Relaxed structures: I4/mmm WSi2(101) on R-3m PtCoO2(01-12)

4 cells of WSi2(101) on 3 of PtCoO2(01-12), with [010] along [01-1-1]; the film is strained by +0.2% and −3.9% in the plane and +1.2% along its normal. The learned potential PET-MAD placed the film on the substrate, for up to three pairs of terminations. DFT then relaxed up to 6 Å on each side of the interface, with the rest of the substrate held and the rest of the film rigid, and the same atoms of each slab alone.

The strained slab of I4/mmm WSi2(101) alone (32 Si and 16 W atoms), relaxed in r2SCAN+rVV10:
48
Lattice="0 6.1582 0 -8.4461 0 0 0 0 24" pbc="T T F"
Si -6.071 0.206 6.532
Si -1.848 1.746 6.532
Si -6.071 3.285 6.532
Si -1.848 4.825 6.532
W -0.065 0.206 7.552
W -4.288 1.746 7.552
W -0.065 3.285 7.552
W -4.288 4.825 7.552
Si -2.491 0.206 8.421
Si -6.714 1.746 8.421
Si -2.491 3.285 8.421
Si -6.714 4.825 8.421
Si -4.903 0.206 9.471
Si -0.68 1.746 9.471
Si -4.903 3.285 9.471
Si -0.68 4.825 9.471
W -7.306 0.206 10.502
W -3.083 1.746 10.502
W -7.306 3.285 10.502
W -3.083 4.825 10.502
Si -1.262 0.206 11.48
Si -5.486 1.746 11.48
Si -1.262 3.285 11.48
Si -5.485 4.825 11.48
Si -3.667 0.205 12.502
Si -7.891 1.745 12.502
Si -3.667 3.285 12.502
Si -7.891 4.824 12.502
W -6.083 0.207 13.477
W -1.86 1.746 13.477
W -6.083 3.286 13.477
W -1.86 4.826 13.477
Si -0.054 0.206 14.503
Si -4.277 1.746 14.503
Si -0.054 3.285 14.503
Si -4.277 4.825 14.503
Si -2.473 0.205 15.517
Si -6.696 1.744 15.517
Si -2.473 3.284 15.517
Si -6.696 4.824 15.517
W -4.887 0.205 16.417
W -0.664 1.744 16.417
W -4.887 3.284 16.417
W -0.664 4.823 16.417
Si -7.304 0.204 17.42
Si -3.081 1.744 17.42
Si -7.304 3.284 17.42
Si -3.081 4.823 17.42
